Relaxed surfaces of InCrO3 (Pnma)

Miller indices refer to the conventional cell with roughly a = 5.4 Å, b = 7.6 Å, c = 5.2 Å. A slab's termination, or an adsorbate's site, needn't be the most stable one. Unless it was free, the lattice is the bulk crystal's, which may come from another functional.

A (121) slab (16 Cr, 16 In and 48 O atoms), relaxed in r2SCAN+U:
80
Lattice="7.4553 0 0 -0.2789 10.623 0 0 0 24.6065" pbc="T T F"
O 1.017 10.451 7.276
O 5.348 3.18 7.422
O 5.535 8.447 7.444
O 1.542 4.814 7.539
O 3.67 6.356 7.697
In 3.633 4.225 8.112
O 3.819 0.773 8.199
In 7.169 4.109 8.249
Cr 1.865 1.209 8.299
Cr 1.881 6.545 8.341
Cr 5.612 1.533 8.414
Cr 5.387 6.808 8.418
In -0.086 9.135 8.365
O 0.067 2.014 8.517
In 3.908 9.357 8.454
O -0.077 6.794 8.719
O 2.075 8.462 9.035
O 5.265 5.054 9.338
O 5.867 10.429 9.31
O 2.627 2.932 9.46
O 4.812 7.844 9.915
O 1.672 0.443 10.034
O 2.232 5.815 10.054
O 5.425 2.288 10.187
O 0.08 4.122 10.367
In 3.524 1.522 10.844
In -0.009 1.602 10.754
O -0.055 8.69 10.774
Cr 1.793 9.343 10.894
Cr 1.941 4.094 10.984
Cr 5.682 4.124 11.008
In 0.274 6.588 10.964
Cr 5.561 9.39 10.968
O 3.669 10.026 10.99
In 3.886 6.534 11.302
O 3.808 4.214 11.649
O 1.581 2.419 11.938
O 5.914 5.94 11.881
O 2.262 7.758 11.95
O 6.495 0.28 12.117
O 1.24 5.292 12.49
O 6.153 3.153 12.669
O 5.193 8.437 12.657
O 1.542 10.254 12.726
O 3.926 1.358 12.958
In 3.569 9.66 13.304
Cr 2.052 1.447 13.598
Cr 5.793 1.477 13.623
O 3.786 6.168 13.617
Cr 1.894 6.804 13.639
In 7.181 9.606 13.642
Cr 5.662 6.851 13.713
In 4.21 4.05 13.762
O 0.055 7.504 13.832
In 0.288 3.969 13.852
O 0.199 1.45 14.24
O 2.31 3.284 14.42
O 6.062 5.128 14.573
O 5.223 10.379 14.552
O 2.643 8.351 14.691
O 5.107 2.64 15.147
O 2.47 0.518 15.268
O 1.588 5.765 15.296
O 5.38 7.733 15.572
O 0.077 9.401 15.887
O 0.212 3.557 16.089
Cr 2.122 4.039 16.193
In 3.547 6.838 16.152
In 0.086 7.059 16.241
Cr 2.069 9.386 16.189
Cr 5.87 4.363 16.308
Cr 5.575 9.649 16.265
In 0.565 1.462 16.357
O 3.915 4.799 16.408
In 4.101 1.347 16.494
O 3.785 9.839 16.91
O 6.192 0.757 17.067
O 2.386 2.392 17.185
O 1.921 7.748 17.162
O 6.439 5.743 17.33

A (100) slab (8 Cr, 8 In and 24 O atoms), relaxed in r2SCAN+U:
40
Lattice="5.1722 0 0 0 7.5727 0 0 0 24.4919" pbc="T T F"
O 3.36 3.953 7.37
O 3.36 7.406 7.37
O 0.484 5.679 7.867
In 2.677 1.893 8.123
Cr 5.041 3.88 8.275
In 2.535 5.679 8.291
Cr 5.041 7.479 8.275
O 4.721 1.893 8.424
O 1.559 0.492 9.289
O 1.559 3.294 9.289
O 4.279 4.239 9.942
O 4.279 7.12 9.942
O 1.994 5.679 10.512
In 0.193 1.893 10.56
Cr 2.627 3.816 10.888
Cr 2.627 7.543 10.888
O 3.291 1.893 11.148
In 5.144 5.679 11.277
O 1.058 0.506 11.974
O 1.058 3.28 11.974
O 3.644 4.293 12.518
O 3.644 7.066 12.518
In 2.558 1.893 13.215
O 0.705 5.679 13.344
Cr 0.041 0.029 13.604
Cr 0.041 3.757 13.604
In 2.779 5.679 13.933
O 4.58 1.893 13.98
O 1.693 0.453 14.55
O 1.693 3.334 14.55
O 4.145 4.279 15.203
O 4.145 7.08 15.203
O 2.135 5.679 16.069
Cr 2.455 0.094 16.217
In 5.121 1.893 16.201
Cr 2.455 3.693 16.217
In 0.091 5.679 16.37
O 3.07 1.893 16.625
O 0.773 0.167 17.122
O 0.773 3.619 17.122

A (001) slab (8 Cr, 8 In and 24 O atoms), relaxed in r2SCAN+U:
40
Lattice="5.3694 0 0 0 7.5727 0 0 0 24.0814" pbc="T T F"
O 3.521 3.993 7.338
O 3.521 7.366 7.338
O 5.037 1.893 7.653
In 2.918 1.893 8.068
In 2.556 5.679 8.081
Cr 5.225 0.066 8.216
Cr 5.225 3.721 8.216
O 0.398 5.679 8.488
O 1.613 0.527 9.153
O 1.613 3.259 9.153
O 4.428 0.394 9.888
O 4.428 3.393 9.888
O 3.046 5.679 10.131
In 0.408 1.893 10.635
Cr 2.712 0.003 10.761
Cr 2.712 3.783 10.761
In 5.111 5.679 10.784
O 2.445 1.893 11.404
O 1.072 4.297 11.719
O 1.072 7.062 11.719
O 3.757 4.297 12.363
O 3.757 7.062 12.363
O 5.13 1.893 12.677
Cr 0.027 0.003 13.321
Cr 0.027 3.783 13.321
In 2.426 5.679 13.297
In 3.093 1.893 13.446
O 0.361 5.679 13.951
O 1.744 0.394 14.193
O 1.744 3.393 14.193
O 4.297 0.527 14.928
O 4.297 3.259 14.928
O 3.083 5.679 15.593
Cr 2.54 0.066 15.865
Cr 2.54 3.721 15.865
In 0.233 1.893 16.013
In 5.241 5.679 16
O 2.353 1.893 16.428
O 0.836 3.993 16.744
O 0.836 7.366 16.744

A (140) slab (24 Cr, 24 In and 72 O atoms), relaxed in r2SCAN+U:
120
Lattice="5.1722 0 0 0 22.7736 0 0 0 24.4123" pbc="T T F"
O 2.086 14.322 7.152
O 3.626 18.962 7.225
O 1.779 7.263 7.309
O 3.902 10.319 7.28
O 0.72 21.225 7.293
O 3.125 3.545 7.351
Cr 2.762 8.942 7.509
Cr 2.376 20.379 7.502
In 0.207 14.809 7.645
In 4.989 2.871 7.651
O 1.244 1.361 7.861
O 0.674 16.896 8.049
In 2.579 5.546 8.124
O 1.195 9.713 8.194
Cr 0.02 11.304 8.219
O 4.355 13.071 8.251
In 2.676 17.369 8.309
Cr 5.156 22.68 8.279
O 4.576 6.003 8.431
O 3.497 21.588 8.391
In 4.932 19.773 8.744
O 1.079 3.935 8.868
In 0.302 7.873 8.883
Cr 2.681 13.852 8.885
O 3.709 15.642 8.922
Cr 2.465 2.581 9.012
O 1.807 19.391 9.004
O 4.054 1.38 9.098
O 1.602 12.22 9.078
O 3.405 8.514 9.275
O 1.08 14.803 9.82
In 2.532 10.492 9.922
Cr 0.054 16.522 9.894
O 0.557 21.852 9.904
Cr 0.012 5.135 10.048
O 1.662 6.213 9.982
O 4.144 18.237 9.953
O 3.631 3.825 10.062
O 4.586 11.022 10.061
In 2.594 22.459 10.162
O 1.813 1.636 10.686
O 1.071 8.751 10.747
In 0.186 13 10.672
O 1.676 17.281 10.661
O 3.322 13.585 10.928
Cr 2.542 19.009 10.856
Cr 2.649 7.617 10.957
In 4.947 2.225 11.069
O 3.401 20.745 11.076
O 4.167 6.368 11.157
In 2.509 15.492 11.546
O 0.647 4.139 11.689
O 1.666 11.282 11.683
O 0.931 19.796 11.748
O 4.038 0.438 11.792
In 2.668 4.786 11.825
Cr 0.087 10.12 11.788
O 4.54 16.14 11.77
Cr 5.052 21.477 11.75
O 3.667 8.954 11.978
O 1.081 13.86 12.437
O 1.954 6.674 12.644
Cr 2.673 12.694 12.627
In 0.082 18.027 12.588
O 1.451 22.376 12.62
Cr 2.467 1.337 12.664
O 3.517 3.018 12.666
O 4.252 11.532 12.732
O 3.233 18.675 12.725
In 5.095 7.322 12.868
O 0.815 2.068 13.337
O 1.581 16.446 13.257
In 2.361 20.59 13.345
O 0.736 9.229 13.487
Cr 0.063 15.197 13.457
Cr 5.129 3.805 13.559
In 2.772 9.813 13.743
O 3.657 14.063 13.668
O 4.399 21.179 13.728
O 4.261 5.533 13.752
In 0.01 0.356 14.253
O 2 11.791 14.354
O 4.248 16.601 14.432
Cr 2.598 17.68 14.366
O 1.045 18.989 14.352
O 3.145 0.962 14.509
O 1.558 4.576 14.461
Cr 2.64 6.292 14.519
In 5.118 12.322 14.493
O 3.666 8.01 14.595
O 0.818 14.3 15.139
O 4.188 10.593 15.338
O 1.468 21.436 15.315
O 4.394 3.423 15.41
Cr 5.052 20.234 15.402
O 1.123 7.171 15.49
Cr 0.095 8.961 15.529
In 2.887 14.941 15.531
O 3.665 18.881 15.546
In 2.347 3.044 15.673
O 0.912 1.228 16.024
O 1.989 16.812 15.983
Cr 2.571 0.136 16.134
In 0.089 5.446 16.106
O 1.768 9.742 16.164
Cr 2.606 11.51 16.196
O 3.78 13.102 16.221
In 5.165 17.269 16.29
O 3.259 5.916 16.365
O 3.83 21.454 16.553
In 2.792 8.004 16.769
In 2.403 19.945 16.763
Cr 4.963 2.436 16.913
Cr 0.174 13.873 16.905
O 3.307 1.591 17.121
O 1.314 12.494 17.134
O 4.365 15.552 17.105
O 0.539 19.271 17.062
O 1.039 3.853 17.191
O 4.673 8.488 17.262
